Relaxed structures from a DFT study of these cases:
- MoCl5 adsorbed on a full inhibitor layer of aniline (bound by aniline → C6H6N* + ½ H2; 2.6 per nm²), less one molecule per cell, on bare Mo(110)
- the reaction MoCl5 → MoCl4* + Cl* at a full inhibitor layer of aniline (bound by aniline → C6H6N* + ½ H2; 2.6 per nm²) on bare Mo(110)
- the reaction MoCl5 → MoCl4* + Cl* at a full inhibitor layer of aniline (bound by aniline → C6H6N* + ½ H2; 2.6 per nm²), less one molecule per cell, on bare Mo(110)
- MoCl5 adsorbed on a full inhibitor layer of aniline (bound by aniline → C6H6N* + ½ H2; 2.6 per nm²) on bare Mo(110)
- the reaction [C6H5N]H* + MoCl5 → [C6H5N]MoCl4* + HCl at a full inhibitor layer of aniline (bound by aniline → C6H6N* + ½ H2; 2.6 per nm²) on bare Mo(110)

They can include metastable forms and reference structures, such as a clean host or a free molecule. Learned potentials proposed many of the starting structures, and made any amorphous part.

A slab (C24Cl5H24Mo89N4, net moment 2 μB), relaxed in r2SCAN+rVV10 with the first 44 atoms held:
146
Lattice="12.9631 0 0 -6.1003 11.8623 0 0 0 27.5" pbc="T T F"
Mo 6.482 0 6
Mo 9.15 0.539 6
Mo 11.819 1.078 6
Mo 1.525 1.618 6
Mo 4.194 2.157 6
Mo 6.863 2.696 6
Mo 9.532 3.235 6
Mo -0.762 3.774 6
Mo 1.906 4.314 6
Mo 4.575 4.853 6
Mo 7.244 5.392 6
Mo -3.05 5.931 6
Mo -0.381 6.47 6
Mo 2.288 7.01 6
Mo 4.957 7.549 6
Mo 7.625 8.088 6
Mo -2.669 8.627 6
Mo 0 9.166 6
Mo 2.669 9.706 6
Mo 5.338 10.245 6
Mo -4.957 10.784 6
Mo -2.288 11.323 6
Mo 0 0 8.223
Mo 2.669 0.539 8.223
Mo 5.338 1.078 8.223
Mo 8.007 1.618 8.223
Mo 10.676 2.157 8.223
Mo 0.381 2.696 8.223
Mo 3.05 3.235 8.223
Mo 5.719 3.774 8.223
Mo 8.388 4.314 8.223
Mo -1.906 4.853 8.223
Mo 0.763 5.392 8.223
Mo 3.431 5.931 8.223
Mo 6.1 6.47 8.223
Mo 8.769 7.01 8.223
Mo -1.525 7.549 8.223
Mo 1.144 8.088 8.223
Mo 3.813 8.627 8.223
Mo 6.482 9.166 8.223
Mo -3.813 9.706 8.223
Mo -1.144 10.245 8.223
Mo 1.525 10.784 8.223
Mo 4.194 11.323 8.223
Mo 11.82 1.066 10.44
Mo 1.515 1.6 10.376
Mo 6.869 2.684 10.435
Mo 9.54 3.233 10.44
Mo 4.585 4.854 10.428
Mo 2.288 6.996 10.438
Mo 4.947 7.529 10.374
Mo -2.662 8.611 10.437
Mo 0.004 9.164 10.443
Mo -4.946 10.789 10.428
Mo 6.472 0.046 10.464
Mo 9.173 0.539 10.515
Mo 4.186 2.155 10.478
Mo -0.791 3.801 10.46
Mo 1.916 4.308 10.474
Mo 7.234 5.407 10.455
Mo -3.056 5.974 10.46
Mo -0.358 6.47 10.515
Mo 7.618 8.087 10.471
Mo 2.638 9.733 10.46
Mo 5.347 10.241 10.473
Mo -2.298 11.336 10.456
Mo 0.5 2.653 12.541
Mo 8.466 4.292 12.533
Mo 3.93 8.581 12.538
Mo -1.078 10.236 12.546
Mo 2.703 0.548 12.622
Mo 3.032 3.247 12.584
Mo 5.642 3.766 12.623
Mo -1.852 4.831 12.609
Mo 3.439 5.92 12.637
Mo 6.137 6.481 12.608
Mo 6.457 9.182 12.577
Mo -3.898 9.682 12.613
Mo 1.58 10.763 12.612
Mo -6.089 11.852 12.645
Mo 7.984 1.699 12.736
Mo 10.761 2.128 12.714
Mo -1.548 7.627 12.737
Mo 1.227 8.062 12.712
Mo 5.337 1.029 12.767
Mo 0.711 5.44 12.765
Mo 8.759 6.958 12.789
Mo 4.142 11.371 12.764
N 7.363 5.882 14.325
N -2.147 11.759 14.289
N -0.694 4.603 14.392
C -2.447 10.347 14.449
N 2.749 10.533 14.382
C 7.079 4.462 14.465
C -0.624 3.177 14.564
C 2.803 9.109 14.559
C 0.805 1.147 14.743
C 0.7 2.599 14.709
C 8.166 3.509 14.689
C 4.223 7.076 14.726
C 4.124 8.528 14.703
C -1.367 9.392 14.683
C 11.304 0.927 14.802
C 6.542 1.644 14.827
C 5.463 2.619 14.809
C 5.744 4.024 14.791
C 1.763 6.864 14.805
C -2.987 7.531 14.832
C -4.068 8.511 14.781
C -3.785 9.923 14.766
C 12.622 0.31 14.871
C 7.897 2.116 14.941
C 11.168 2.371 14.855
C 3.077 6.239 14.862
C -1.631 8.003 14.942
C 1.63 8.306 14.853
H -0.437 9.815 15.044
H 1.753 0.764 15.113
H 9.09 3.933 15.065
H 5.174 6.689 15.075
H 4.063 0.322 15.223
H 1.465 3.193 15.207
H 7.418 6.337 15.24
H 7.948 8.25 15.245
H 4.888 9.122 15.2
H 2.478 11.033 15.229
H 10.507 0.359 15.274
H 6.342 0.695 15.31
H 4.521 2.331 15.266
H 5.052 4.707 15.257
H -0.891 5.115 15.253
H 0.969 6.309 15.296
H -3.189 6.583 15.319
H -4.449 10.6 15.28
H 10.37 2.804 15.441
H 3.164 5.303 15.403
H 6.612 11.235 15.409
H 0.853 8.732 15.47
H 8.584 1.552 15.563
H -0.944 7.463 15.584
Cl 0.837 10.939 17.099
Cl 4.009 0.52 17.48
Cl -3.097 9.274 17.822
Mo -1.088 10.275 18.23
Cl -0.106 8.133 18.415
Cl -0.972 10.895 20.361

A slab (C24H24Mo88N4), relaxed in r2SCAN+rVV10 with the first 44 atoms held:
140
Lattice="12.9631 0 0 -6.1003 11.8623 0 0 0 22.5" pbc="T T F"
Mo 6.482 0 6
Mo 9.15 0.539 6
Mo 11.819 1.078 6
Mo 1.525 1.618 6
Mo 4.194 2.157 6
Mo 6.863 2.696 6
Mo 9.532 3.235 6
Mo -0.762 3.774 6
Mo 1.906 4.314 6
Mo 4.575 4.853 6
Mo 7.244 5.392 6
Mo -3.05 5.931 6
Mo -0.381 6.47 6
Mo 2.288 7.01 6
Mo 4.957 7.549 6
Mo 7.625 8.088 6
Mo -2.669 8.627 6
Mo 0 9.166 6
Mo 2.669 9.706 6
Mo 5.338 10.245 6
Mo -4.957 10.784 6
Mo -2.288 11.323 6
Mo 0 0 8.223
Mo 2.669 0.539 8.223
Mo 5.338 1.078 8.223
Mo 8.007 1.618 8.223
Mo 10.676 2.157 8.223
Mo 0.381 2.696 8.223
Mo 3.05 3.235 8.223
Mo 5.719 3.774 8.223
Mo 8.388 4.314 8.223
Mo -1.906 4.853 8.223
Mo 0.763 5.392 8.223
Mo 3.431 5.931 8.223
Mo 6.1 6.47 8.223
Mo 8.769 7.01 8.223
Mo -1.525 7.549 8.223
Mo 1.144 8.088 8.223
Mo 3.813 8.627 8.223
Mo 6.482 9.166 8.223
Mo -3.813 9.706 8.223
Mo -1.144 10.245 8.223
Mo 1.525 10.784 8.223
Mo 4.194 11.323 8.223
Mo 11.824 1.066 10.447
Mo 1.524 1.593 10.378
Mo 9.543 3.226 10.423
Mo 1.9 4.306 10.443
Mo 4.575 4.867 10.437
Mo 4.956 7.551 10.386
Mo -2.673 8.609 10.447
Mo 2.658 9.73 10.45
Mo -4.938 10.787 10.437
Mo 6.469 0.017 10.454
Mo 9.185 0.527 10.479
Mo 4.198 2.155 10.48
Mo 6.869 2.679 10.454
Mo -0.801 3.803 10.455
Mo 7.234 5.408 10.47
Mo 9.891 5.955 10.497
Mo -0.383 6.47 10.502
Mo 2.28 7.01 10.465
Mo 7.619 8.087 10.483
Mo 0.004 9.149 10.45
Mo 5.359 10.249 10.483
Mo -2.289 11.334 10.46
Mo 0.493 2.669 12.505
Mo 3.412 5.887 12.522
Mo 3.862 8.6 12.546
Mo -1.095 10.248 12.544
Mo 2.724 0.554 12.623
Mo 7.969 1.659 12.619
Mo 3.02 3.27 12.578
Mo 8.466 4.259 12.627
Mo -1.865 4.817 12.624
Mo 6.093 6.493 12.614
Mo 6.436 9.187 12.575
Mo -3.879 9.706 12.646
Mo 1.553 10.776 12.575
Mo 0.013 0.001 12.655
Mo 10.745 2.139 12.705
Mo 5.658 3.806 12.651
Mo 0.738 5.439 12.718
Mo -1.555 7.62 12.731
Mo 1.244 8.033 12.676
Mo 4.17 11.371 12.75
Mo 5.356 1.058 12.782
Mo 8.704 7.009 12.828
N -2.079 11.79 14.337
N -0.562 4.693 14.369
N 7.182 6.167 14.406
H 3.897 8.477 14.45
N 2.8 10.954 14.418
C 2.712 8.538 14.549
C -2.374 10.368 14.486
C -0.502 3.276 14.573
C 7.026 4.745 14.561
C 0.848 1.196 14.693
C 0.797 2.656 14.672
C -1.313 9.376 14.688
C 6.762 1.875 14.76
C 8.085 2.504 14.775
C 5.586 2.734 14.818
C 8.214 3.959 14.806
C 5.728 4.164 14.83
C -4.045 8.563 14.818
C -3.723 9.965 14.804
C 12.634 0.405 14.883
C 11.343 1.074 14.876
C 11.265 2.513 14.859
C -2.992 7.553 14.852
C -1.624 7.993 14.935
H 1.793 0.779 15.031
H 2.571 6.403 14.97
H -0.352 9.726 15.046
H 2.589 11.782 14.969
H 1.62 3.231 15.099
C 2.336 9.834 15.087
H 4.935 4.787 15.226
H -0.753 5.235 15.21
C 2.183 7.388 15.234
H 4.109 0.378 15.253
H 6.693 0.927 15.291
H 8.836 1.955 15.334
H 4.677 2.345 15.266
H -3.223 6.601 15.318
H 6.982 6.682 15.262
H 7.963 8.326 15.272
H -4.392 10.664 15.283
H 10.551 0.545 15.393
H 10.455 3.025 15.36
H 9.007 4.424 15.384
H 6.604 11.319 15.406
H -0.903 7.412 15.497
C 1.596 9.923 16.269
C 1.415 7.512 16.39
H 1.36 10.904 16.672
H 1.072 6.62 16.902
C 1.146 8.772 16.917
H 0.577 8.865 17.836

A slab (C24Cl5H24Mo89N4, net moment 2 μB), relaxed in r2SCAN+rVV10 with the first 44 atoms held:
146
Lattice="12.9631 0 0 -6.1003 11.8623 0 0 0 27.5" pbc="T T F"
Mo 6.482 0 6
Mo 9.15 0.539 6
Mo 11.819 1.078 6
Mo 1.525 1.618 6
Mo 4.194 2.157 6
Mo 6.863 2.696 6
Mo 9.532 3.235 6
Mo -0.762 3.774 6
Mo 1.906 4.314 6
Mo 4.575 4.853 6
Mo 7.244 5.392 6
Mo -3.05 5.931 6
Mo -0.381 6.47 6
Mo 2.288 7.01 6
Mo 4.957 7.549 6
Mo 7.625 8.088 6
Mo -2.669 8.627 6
Mo 0 9.166 6
Mo 2.669 9.706 6
Mo 5.338 10.245 6
Mo -4.957 10.784 6
Mo -2.288 11.323 6
Mo 0 0 8.223
Mo 2.669 0.539 8.223
Mo 5.338 1.078 8.223
Mo 8.007 1.618 8.223
Mo 10.676 2.157 8.223
Mo 0.381 2.696 8.223
Mo 3.05 3.235 8.223
Mo 5.719 3.774 8.223
Mo 8.388 4.314 8.223
Mo -1.906 4.853 8.223
Mo 0.763 5.392 8.223
Mo 3.431 5.931 8.223
Mo 6.1 6.47 8.223
Mo 8.769 7.01 8.223
Mo -1.525 7.549 8.223
Mo 1.144 8.088 8.223
Mo 3.813 8.627 8.223
Mo 6.482 9.166 8.223
Mo -3.813 9.706 8.223
Mo -1.144 10.245 8.223
Mo 1.525 10.784 8.223
Mo 4.194 11.323 8.223
Mo 11.838 1.082 10.43
Mo 1.523 1.607 10.395
Mo 6.862 2.683 10.427
Mo 9.532 3.234 10.432
Mo 4.57 4.861 10.445
Mo 7.228 5.418 10.445
Mo -3.068 5.979 10.443
Mo 4.934 7.554 10.392
Mo -2.67 8.61 10.444
Mo 0.01 9.144 10.445
Mo -4.938 10.793 10.44
Mo 6.475 0.027 10.466
Mo 9.161 0.545 10.5
Mo 4.189 2.131 10.473
Mo -0.78 3.799 10.47
Mo 1.905 4.298 10.477
Mo -0.39 6.456 10.46
Mo 2.271 6.993 10.479
Mo 7.61 8.087 10.486
Mo 2.668 9.726 10.463
Mo 5.342 10.241 10.471
Mo -2.29 11.33 10.466
Mo 8.46 4.298 12.516
Mo 0.5 2.588 12.625
Mo 3.017 3.219 12.61
Mo 5.675 3.771 12.602
Mo -1.898 4.844 12.573
Mo 3.507 5.982 12.562
Mo 6.12 6.461 12.634
Mo 1.161 8.023 12.57
Mo 3.843 8.564 12.628
Mo 6.415 9.158 12.575
Mo -3.881 9.661 12.633
Mo -1.086 10.23 12.554
Mo 1.571 10.726 12.604
Mo 6.852 11.824 12.609
Mo 2.693 0.588 12.689
Mo 7.974 1.707 12.73
Mo 10.736 2.118 12.698
Mo -1.527 7.582 12.714
Mo 4.135 11.408 12.683
Mo 5.342 1.039 12.753
Mo 0.714 5.322 12.757
Mo 8.741 6.959 12.81
N -0.738 4.53 14.289
N 2.847 10.661 14.325
N -2.076 11.724 14.263
N 7.332 5.935 14.353
C 0.769 1.081 14.504
C -0.676 3.107 14.457
C 7.073 4.512 14.48
Cl 2.516 4.901 14.541
C -2.363 10.313 14.471
C 12.56 0.201 14.749
C 8.16 3.564 14.687
C -1.277 9.366 14.723
C 11.261 0.886 14.812
C 6.546 1.688 14.833
C 11.101 2.324 14.828
C 5.462 2.66 14.811
C 5.74 4.063 14.786
C -2.902 7.506 14.844
C -3.986 8.483 14.805
C -3.709 9.898 14.789
H 1.698 0.647 14.892
C 7.901 2.166 14.936
C 3.259 9.412 14.895
H 5.345 9.95 14.852
H 9.097 3.983 15.038
C -1.548 7.976 14.956
C 4.638 9.171 15.117
H -0.347 9.775 15.106
H 2.657 11.338 15.064
H 4.011 0.365 15.163
C 0.538 2.447 15.173
H 5.027 4.759 15.207
H -0.697 5.04 15.18
H 10.491 0.341 15.345
H 6.345 0.734 15.311
H 4.514 2.377 15.256
H 7.252 6.405 15.256
H -3.103 6.541 15.297
H 8.037 8.211 15.271
H 1.269 8.692 15.309
H -4.365 10.579 15.315
H 10.347 2.76 15.472
H -0.837 7.384 15.523
C 2.33 8.509 15.464
H 6.605 11.249 15.459
H 8.595 1.618 15.562
C 5.038 8.141 15.989
H 0.054 2.13 16.177
H 6.089 8.051 16.243
C 2.745 7.5 16.316
C 4.107 7.332 16.597
H 2.016 6.845 16.779
Cl 2.935 1.131 16.899
Mo 1.525 3.117 16.927
Cl 0.146 5.091 17.16
H 4.411 6.572 17.303
Cl 3.394 4.243 17.72
Cl 0.418 2.187 18.697

A slab (C24Cl5H24Mo89N4, net moment 2.9 μB), relaxed in r2SCAN+rVV10 with the first 44 atoms held:
146
Lattice="12.9631 0 0 -6.1003 11.8623 0 0 0 27.5" pbc="T T F"
Mo 6.482 0 6
Mo 9.15 0.539 6
Mo 11.819 1.078 6
Mo 1.525 1.618 6
Mo 4.194 2.157 6
Mo 6.863 2.696 6
Mo 9.532 3.235 6
Mo -0.762 3.774 6
Mo 1.906 4.314 6
Mo 4.575 4.853 6
Mo 7.244 5.392 6
Mo -3.05 5.931 6
Mo -0.381 6.47 6
Mo 2.288 7.01 6
Mo 4.957 7.549 6
Mo 7.625 8.088 6
Mo -2.669 8.627 6
Mo 0 9.166 6
Mo 2.669 9.706 6
Mo 5.338 10.245 6
Mo -4.957 10.784 6
Mo -2.288 11.323 6
Mo 0 0 8.223
Mo 2.669 0.539 8.223
Mo 5.338 1.078 8.223
Mo 8.007 1.618 8.223
Mo 10.676 2.157 8.223
Mo 0.381 2.696 8.223
Mo 3.05 3.235 8.223
Mo 5.719 3.774 8.223
Mo 8.388 4.314 8.223
Mo -1.906 4.853 8.223
Mo 0.763 5.392 8.223
Mo 3.431 5.931 8.223
Mo 6.1 6.47 8.223
Mo 8.769 7.01 8.223
Mo -1.525 7.549 8.223
Mo 1.144 8.088 8.223
Mo 3.813 8.627 8.223
Mo 6.482 9.166 8.223
Mo -3.813 9.706 8.223
Mo -1.144 10.245 8.223
Mo 1.525 10.784 8.223
Mo 4.194 11.323 8.223
Mo 11.822 1.063 10.431
Mo 1.529 1.601 10.382
Mo 6.861 2.672 10.447
Mo 9.535 3.222 10.423
Mo 4.578 4.874 10.434
Mo -0.386 6.447 10.443
Mo 4.948 7.562 10.396
Mo 0.019 9.139 10.438
Mo -4.939 10.791 10.428
Mo 9.167 0.525 10.476
Mo 4.201 2.147 10.476
Mo -0.788 3.801 10.456
Mo 1.912 4.308 10.469
Mo 7.24 5.419 10.474
Mo 9.877 5.938 10.457
Mo 2.276 7.006 10.477
Mo 7.626 8.094 10.495
Mo -2.673 8.602 10.454
Mo 2.673 9.727 10.473
Mo 5.348 10.246 10.473
Mo -2.293 11.339 10.494
Mo 0.351 11.856 10.47
Mo 3.503 6.016 12.545
Mo 12.96 0 12.613
Mo 2.699 0.583 12.629
Mo 7.918 1.656 12.626
Mo 0.463 2.616 12.554
Mo 2.999 3.281 12.587
Mo 5.676 3.824 12.611
Mo 8.458 4.261 12.616
Mo -1.903 4.845 12.608
Mo 6.129 6.49 12.629
Mo -1.566 7.552 12.611
Mo 1.153 8.041 12.594
Mo 3.839 8.589 12.63
Mo 6.427 9.196 12.554
Mo -1.049 10.168 12.63
Mo 1.555 10.758 12.626
Mo 10.724 2.143 12.673
Mo 0.709 5.374 12.748
Mo -3.844 9.722 12.664
Mo 4.156 11.419 12.725
Mo 5.315 1.116 12.822
Mo 8.758 7.056 12.86
N -0.693 4.641 14.323
N 3.862 0.256 14.384
N 7.275 6.251 14.417
N 2.857 10.724 14.35
C -0.687 3.227 14.547
C 7.079 4.837 14.572
Cl 2.556 5.017 14.563
C -2.398 10.698 14.554
C 0.591 1.103 14.741
C 0.566 2.55 14.745
C 6.712 1.977 14.763
C 11.069 2.511 14.843
C 8.046 2.571 14.769
C 5.569 2.874 14.818
C 8.224 4.014 14.816
C 5.761 4.292 14.796
C -2.611 7.811 14.793
C -1.311 8.472 14.775
C -3.796 8.658 14.842
C -1.202 9.924 14.813
C -3.685 10.093 14.831
C 12.352 0.348 14.855
C 11.09 1.075 14.857
C 3.107 9.449 14.954
H 5.245 9.698 15.035
H 1.458 3.083 15.06
H 2.648 11.407 15.078
H 1.496 0.682 15.156
H 3.656 0.789 15.239
H 4.989 4.941 15.187
H -0.759 5.169 15.204
H 6.62 1.048 15.321
H 8.784 1.98 15.294
H 4.657 2.534 15.294
H 7.021 6.774 15.253
H -2.642 6.876 15.346
H -0.528 7.903 15.266
C 4.417 9.04 15.276
H 1.034 9.059 15.258
H -4.466 10.675 15.299
H 10.282 0.603 15.399
H 10.298 3.055 15.358
H 9.052 4.465 15.353
H 8.295 8.273 15.355
H -0.429 10.407 15.402
H 6.298 11.291 15.427
C 2.03 8.689 15.463
C 4.612 7.949 16.142
C 2.237 7.626 16.324
H 5.619 7.707 16.463
H 1.393 7.087 16.744
C 3.542 7.261 16.675
Cl 2.98 1.998 17.041
Cl -0.561 5.253 17.32
Mo 1.105 3.49 17.403
H 3.698 6.451 17.378
Cl -0.369 1.847 18.026
Cl 2.251 4.617 19.029

A slab (C24Cl5H24Mo89N4, net moment 1.1 μB), relaxed in r2SCAN+rVV10 with the first 44 atoms held:
146
Lattice="12.9631 0 0 -6.1003 11.8623 0 0 0 27.5" pbc="T T F"
Mo 6.482 0 6
Mo 9.15 0.539 6
Mo 11.819 1.078 6
Mo 1.525 1.618 6
Mo 4.194 2.157 6
Mo 6.863 2.696 6
Mo 9.532 3.235 6
Mo -0.762 3.774 6
Mo 1.906 4.314 6
Mo 4.575 4.853 6
Mo 7.244 5.392 6
Mo -3.05 5.931 6
Mo -0.381 6.47 6
Mo 2.288 7.01 6
Mo 4.957 7.549 6
Mo 7.625 8.088 6
Mo -2.669 8.627 6
Mo 0 9.166 6
Mo 2.669 9.706 6
Mo 5.338 10.245 6
Mo -4.957 10.784 6
Mo -2.288 11.323 6
Mo 0 0 8.223
Mo 2.669 0.539 8.223
Mo 5.338 1.078 8.223
Mo 8.007 1.618 8.223
Mo 10.676 2.157 8.223
Mo 0.381 2.696 8.223
Mo 3.05 3.235 8.223
Mo 5.719 3.774 8.223
Mo 8.388 4.314 8.223
Mo -1.906 4.853 8.223
Mo 0.763 5.392 8.223
Mo 3.431 5.931 8.223
Mo 6.1 6.47 8.223
Mo 8.769 7.01 8.223
Mo -1.525 7.549 8.223
Mo 1.144 8.088 8.223
Mo 3.813 8.627 8.223
Mo 6.482 9.166 8.223
Mo -3.813 9.706 8.223
Mo -1.144 10.245 8.223
Mo 1.525 10.784 8.223
Mo 4.194 11.323 8.223
Mo 11.812 1.069 10.436
Mo 1.517 1.598 10.377
Mo 4.582 4.838 10.436
Mo 2.285 6.993 10.432
Mo 4.975 7.503 10.411
Mo -2.656 8.621 10.42
Mo 0.007 9.166 10.433
Mo 2.645 9.73 10.445
Mo -4.952 10.79 10.426
Mo -2.297 11.336 10.45
Mo 6.481 0.041 10.456
Mo 9.171 0.548 10.519
Mo 4.19 2.158 10.484
Mo 6.86 2.694 10.457
Mo 9.516 3.243 10.464
Mo -0.799 3.8 10.459
Mo 1.916 4.307 10.471
Mo 7.24 5.396 10.47
Mo -3.061 5.962 10.454
Mo -0.356 6.467 10.504
Mo 7.627 8.099 10.457
Mo 5.346 10.242 10.472
Mo 0.493 2.652 12.525
Mo 3.92 8.596 12.508
Mo -1.078 10.228 12.546
Mo 2.697 0.531 12.611
Mo 3.039 3.251 12.591
Mo 8.433 4.342 12.622
Mo -1.877 4.826 12.614
Mo 3.399 5.91 12.647
Mo 6.117 6.513 12.558
Mo 6.454 9.202 12.595
Mo -3.877 9.692 12.605
Mo 1.579 10.754 12.598
Mo 6.866 11.852 12.643
Mo 10.757 2.138 12.722
Mo 5.644 3.784 12.682
Mo 0.712 5.418 12.745
Mo 8.798 7.005 12.676
Mo -1.51 7.625 12.706
Mo 1.232 8.062 12.706
Mo 5.332 1.02 12.764
Mo 7.975 1.698 12.751
Mo 4.132 11.376 12.755
N -2.163 11.722 14.306
N -0.672 4.594 14.36
N 2.743 10.534 14.38
C -0.609 3.17 14.545
C 2.837 9.11 14.541
C -2.449 10.306 14.451
C 4.3 7.096 14.619
C 4.176 8.553 14.646
C 0.814 1.138 14.726
C 0.718 2.593 14.69
C 8.113 3.361 14.731
C -2.952 7.482 14.746
C -4.042 8.444 14.741
C -1.353 9.364 14.684
C 11.317 0.929 14.814
C 6.564 1.429 14.826
C 5.446 2.361 14.767
C 3.166 6.249 14.844
C 1.846 6.85 14.816
C -3.783 9.855 14.772
C 12.63 0.305 14.872
C 7.911 1.931 14.924
C 11.184 2.37 14.862
C 5.667 3.779 14.912
C 6.996 4.271 14.93
C -1.606 7.964 14.912
C 1.684 8.286 14.85
H 5.271 6.722 14.958
H 1.764 0.744 15.077
H 9.047 3.764 15.107
H -0.443 9.793 15.087
H 4.073 0.293 15.223
H 4.489 2.055 15.175
H 1.478 3.188 15.195
H -0.878 5.089 15.231
H -3.162 6.507 15.174
H 7.975 8.136 15.17
H 4.934 9.125 15.176
H 2.54 11.036 15.244
H 10.522 0.362 15.29
H 6.386 0.453 15.263
H 1.06 6.268 15.29
H -4.476 10.507 15.284
H 4.926 4.361 15.44
H 3.289 5.34 15.418
H 0.878 8.714 15.428
H 6.616 11.227 15.408
H 8.622 1.401 15.549
H 10.409 2.81 15.473
H -0.926 7.398 15.539
N 7.238 5.458 15.594
Cl 6.451 8.346 17.1
Mo 7.162 6.063 17.24
Cl -1.328 4.732 17.582
H -2.342 5.571 17.79
Cl 4.996 5.572 17.921
Cl 9.25 7.017 17.896
Cl 7.865 4.101 18.279

A slab (C24Cl4H23Mo89N4, net moment 1.1 μB), relaxed in r2SCAN+rVV10 with the first 44 atoms held:
144
Lattice="12.9631 0 0 -6.1003 11.8623 0 0 0 27.5" pbc="T T F"
Mo 6.482 0 6
Mo 9.15 0.539 6
Mo 11.819 1.078 6
Mo 1.525 1.618 6
Mo 4.194 2.157 6
Mo 6.863 2.696 6
Mo 9.532 3.235 6
Mo -0.762 3.774 6
Mo 1.906 4.314 6
Mo 4.575 4.853 6
Mo 7.244 5.392 6
Mo -3.05 5.931 6
Mo -0.381 6.47 6
Mo 2.288 7.01 6
Mo 4.957 7.549 6
Mo 7.625 8.088 6
Mo -2.669 8.627 6
Mo 0 9.166 6
Mo 2.669 9.706 6
Mo 5.338 10.245 6
Mo -4.957 10.784 6
Mo -2.288 11.323 6
Mo 0 0 8.223
Mo 2.669 0.539 8.223
Mo 5.338 1.078 8.223
Mo 8.007 1.618 8.223
Mo 10.676 2.157 8.223
Mo 0.381 2.696 8.223
Mo 3.05 3.235 8.223
Mo 5.719 3.774 8.223
Mo 8.388 4.314 8.223
Mo -1.906 4.853 8.223
Mo 0.763 5.392 8.223
Mo 3.431 5.931 8.223
Mo 6.1 6.47 8.223
Mo 8.769 7.01 8.223
Mo -1.525 7.549 8.223
Mo 1.144 8.088 8.223
Mo 3.813 8.627 8.223
Mo 6.482 9.166 8.223
Mo -3.813 9.706 8.223
Mo -1.144 10.245 8.223
Mo 1.525 10.784 8.223
Mo 4.194 11.323 8.223
Mo 11.811 1.07 10.437
Mo 1.515 1.601 10.376
Mo 4.582 4.839 10.435
Mo 2.287 6.992 10.438
Mo 4.975 7.503 10.416
Mo -2.656 8.622 10.42
Mo 0.008 9.164 10.435
Mo -4.952 10.794 10.422
Mo -2.296 11.339 10.447
Mo 6.481 0.039 10.455
Mo 9.171 0.543 10.52
Mo 4.189 2.16 10.481
Mo 6.861 2.692 10.453
Mo 9.515 3.242 10.465
Mo -0.799 3.801 10.459
Mo 1.915 4.308 10.473
Mo 7.242 5.396 10.468
Mo -3.059 5.964 10.457
Mo -0.356 6.467 10.509
Mo 7.628 8.1 10.454
Mo 2.646 9.726 10.451
Mo 5.346 10.239 10.473
Mo 0.492 2.656 12.531
Mo 3.93 8.592 12.526
Mo -1.072 10.226 12.54
Mo 2.698 0.542 12.602
Mo 3.04 3.255 12.589
Mo 8.441 4.333 12.605
Mo -1.869 4.824 12.617
Mo 6.121 6.509 12.556
Mo 6.457 9.202 12.587
Mo -3.878 9.711 12.595
Mo 1.581 10.747 12.605
Mo 6.863 11.856 12.638
Mo 7.964 1.681 12.746
Mo 10.76 2.139 12.722
Mo 5.647 3.784 12.671
Mo 3.401 5.906 12.655
Mo 8.795 7.012 12.678
Mo -1.522 7.633 12.716
Mo 1.233 8.059 12.714
Mo 5.327 1.017 12.77
Mo 0.704 5.424 12.761
Mo 4.134 11.373 12.757
N -2.167 11.759 14.304
N -0.695 4.605 14.392
C -2.457 10.343 14.444
N 2.754 10.517 14.386
C -0.627 3.181 14.559
C 4.308 7.073 14.646
C 2.848 9.093 14.554
C 0.806 1.155 14.714
C 0.702 2.609 14.692
C 8.127 3.289 14.659
C -3.006 7.536 14.741
C -4.085 8.512 14.725
C 4.189 8.531 14.675
C -1.372 9.39 14.685
C 11.311 0.931 14.81
C 6.529 1.42 14.833
C 5.438 2.386 14.78
C 7.04 4.249 14.813
C 1.848 6.835 14.816
C -3.799 9.915 14.759
C 12.628 0.313 14.863
C 7.889 1.881 14.916
C 11.174 2.371 14.869
C 5.7 3.797 14.898
C 3.169 6.231 14.857
C -1.653 7.997 14.917
C 1.687 8.273 14.856
H 9.067 3.685 15.023
H 5.274 6.687 14.988
H 1.76 0.769 15.06
H 7.925 8.206 15.141
H -0.457 9.805 15.093
H 4.035 0.334 15.222
H 4.474 2.105 15.19
H 1.462 3.203 15.197
H -0.999 5.096 15.235
H -3.216 6.566 15.178
H 4.946 9.11 15.202
H 2.547 11.023 15.247
H 10.519 0.36 15.286
H 6.327 0.453 15.28
H 1.056 6.251 15.28
H -4.48 10.589 15.254
H 4.999 4.419 15.437
H 3.287 5.317 15.425
N 7.378 5.479 15.395
H 0.882 8.698 15.44
H 6.622 11.243 15.41
H 8.593 1.352 15.548
H 10.4 2.807 15.487
H -0.994 7.421 15.557
Cl 10.034 5.077 17.124
Mo 7.664 5.648 17.138
Cl 5.454 6.199 17.769
Cl 8.292 7.771 17.809
Cl 7.374 3.649 18.238
